Relaxed structures: MgI2 on GeSe

In the stack, the two sheets are strained by up to about 3% to share a cell.

The stack (Ge24I28Mg14Se24), relaxed in r2SCAN+rVV10:
90
Lattice="14.3258 0 0 3.81 14.5754 0 0 0 23.5345" pbc="T T F"
Ge 2.981 1.133 7.004
Ge 12.851 2.338 7.007
Ge 8.386 3.572 7.005
Ge 3.933 4.777 7.014
Ge 13.8 5.98 7.008
Ge 9.34 7.213 6.979
Ge 4.888 8.421 6.989
Ge 14.751 9.624 7.003
Ge 10.288 10.856 6.981
Ge 5.842 12.064 6.978
Ge 15.707 13.269 7.002
Ge 11.24 14.503 7.006
Se 14.05 0.079 7.145
Se 9.584 1.305 7.137
Se 5.134 2.514 7.147
Se 15.006 3.72 7.127
Se 10.54 4.946 7.134
Se 6.083 6.155 7.15
Se 15.954 7.362 7.093
Se 11.497 8.588 7.076
Se 7.04 9.8 7.135
Se 16.904 11.009 7.112
Se 12.445 12.235 7.079
Se 7.996 13.446 7.132
Se 8.805 7.377 9.443
Se 4.333 8.591 9.44
Se 5.295 12.227 9.428
Se 6.898 0.07 9.481
Se 2.435 1.298 9.468
Se 12.3 2.508 9.475
Se 7.842 3.728 9.475
Se 3.377 4.949 9.481
Se 13.255 6.157 9.481
Ge 12.033 8.421 9.545
Se 14.205 9.789 9.471
Se 9.766 11.007 9.451
Ge 12.992 12.057 9.544
Se 15.157 13.429 9.466
Ge 10.145 1.125 9.603
Ge 5.692 2.333 9.612
Ge 1.219 3.57 9.595
Ge 11.093 4.777 9.604
Ge 6.648 5.991 9.613
Ge 2.169 7.223 9.558
Ge 7.599 9.629 9.6
Ge 3.134 10.859 9.571
Ge 8.548 13.26 9.599
Ge 4.091 14.491 9.605
I 5.082 0.174 13.177
I 12.249 0.173 13.172
I 1.536 2.248 13.181
I 8.698 2.249 13.172
I 5.155 4.333 13.162
I 12.323 4.333 13.173
I 8.764 6.404 13.174
I 15.924 6.403 13.173
I 5.226 8.502 13.181
I 12.39 8.501 13.191
I 8.827 10.58 13.192
I 15.988 10.578 13.181
I 5.279 12.674 13.2
I 12.438 12.674 13.194
Mg 7.537 4.328 14.849
Mg 3.99 6.422 14.848
Mg 0.294 0.184 14.873
Mg 7.461 0.186 14.871
Mg 11.092 2.248 14.852
Mg 3.932 2.252 14.853
Mg 14.705 4.327 14.851
Mg 11.141 6.418 14.851
Mg 7.604 8.498 14.858
Mg 14.777 8.496 14.863
Mg 4.049 10.577 14.867
Mg 11.212 10.577 14.868
Mg 7.659 12.668 14.881
Mg 14.83 12.666 14.874
I 2.701 0.181 16.539
I 9.863 0.177 16.539
I 6.312 2.258 16.537
I 13.475 2.259 16.537
I 2.767 4.336 16.524
I 9.929 4.333 16.525
I 6.378 6.415 16.529
I 13.54 6.415 16.525
I 2.829 8.496 16.536
I 9.991 8.497 16.533
I 6.44 10.582 16.542
I 13.604 10.581 16.538
I 10.057 12.668 16.537
I 17.219 12.667 16.54
